Relaxed crystal structures

CrPSe3 (C2/m), relaxed in r2SCAN+rVV10:
{"group": "C2/m", "cell": {"a": 13.904, "b": 11.204, "c": 6.208, "beta": 114.4}, "sites": [["Cr", "8j", 0.2403, 0.3342, 0.7344], ["P", "4i", 0.2083, 0, 0.7145], ["P", "4i", 0.3873, 0, 0.8772], ["Se", "4i", 0.1459, 0, 0.3187], ["Se", "4i", 0.3848, 0, 0.2505], ["Se", "8j", 0.1245, 0.299, 0.3044], ["Se", "8j", 0.139, 0.1589, 0.8215]]}

CrPS3 (C2/m), relaxed in r2SCAN+rVV10:
{"group": "C2/m", "cell": {"a": 13.429, "b": 10.637, "c": 5.86, "beta": 114.09}, "sites": [["Cr", "8j", 0.24, 0.3345, 0.7326], ["P", "4i", 0.2037, 0, 0.7101], ["P", "4i", 0.387, 0, 0.8778], ["S", "4i", 0.1482, 0, 0.3239], ["S", "4i", 0.3829, 0, 0.2436], ["S", "8j", 0.1286, 0.3004, 0.3026], ["S", "8j", 0.1412, 0.1565, 0.8196]]}

CrAsSe3 (C2/m), relaxed in r2SCAN+rVV10:
{"group": "C2/m", "cell": {"a": 14.424, "b": 11.24, "c": 6.339, "beta": 114.12}, "sites": [["Cr", "8j", 0.2442, 0.3336, 0.7404], ["As", "4i", 0.2015, 0, 0.7073], ["As", "4i", 0.3926, 0, 0.8841], ["Se", "4i", 0.1422, 0, 0.2985], ["Se", "4i", 0.3767, 0, 0.2592], ["Se", "8j", 0.1287, 0.2984, 0.3202], ["Se", "8j", 0.1375, 0.1699, 0.8269]]}

CrAsS3 (C2/m), relaxed in r2SCAN+rVV10:
{"group": "C2/m", "cell": {"a": 13.954, "b": 10.717, "c": 6.012, "beta": 111.29}, "sites": [["Cr", "8j", 0.2432, 0.3336, 0.738], ["As", "4i", 0.2014, 0, 0.7128], ["As", "4i", 0.3914, 0, 0.8716], ["S", "4i", 0.1485, 0, 0.318], ["S", "4i", 0.3729, 0, 0.2443], ["S", "8j", 0.1349, 0.2982, 0.3326], ["S", "8j", 0.1432, 0.1676, 0.8403]]}

CrPTe3 (C2/m), relaxed in r2SCAN+rVV10:
{"group": "C2/m", "cell": {"a": 14.736, "b": 12.175, "c": 6.759, "beta": 115.33}, "sites": [["Cr", "8j", 0.2393, 0.3346, 0.7383], ["P", "4i", 0.2143, 0, 0.7142], ["P", "4i", 0.3832, 0, 0.8667], ["Te", "4i", 0.145, 0, 0.3065], ["Te", "4i", 0.3876, 0, 0.2497], ["Te", "8j", 0.1213, 0.2968, 0.3034], ["Te", "8j", 0.1375, 0.1605, 0.8198]]}

CrAsS3 (P-1), relaxed in r2SCAN+rVV10:
{"group": "P-1", "cell": {"a": 6.059, "b": 10.714, "c": 7.048, "alpha": 60.35, "beta": 89.06, "gamma": 89.94}, "sites": [["Cr", "2i", 0.7433, 0.0884, 0.9834], ["Cr", "2i", 0.7437, 0.42, 0.9879], ["As", "2i", 0.7542, 0.7802, 0.9099], ["As", "2i", 0.746, 0.6485, 0.316], ["S", "2i", 0.4107, 0.8194, 0.7904], ["S", "2i", 0.136, 0.6648, 0.26], ["S", "2i", 0.4331, 0.1273, 0.7569], ["S", "2i", 0.4377, 0.5283, 0.7592], ["S", "2i", 0.9338, 0.9881, 0.7784], ["S", "2i", 0.9317, 0.6559, 0.7789]]}
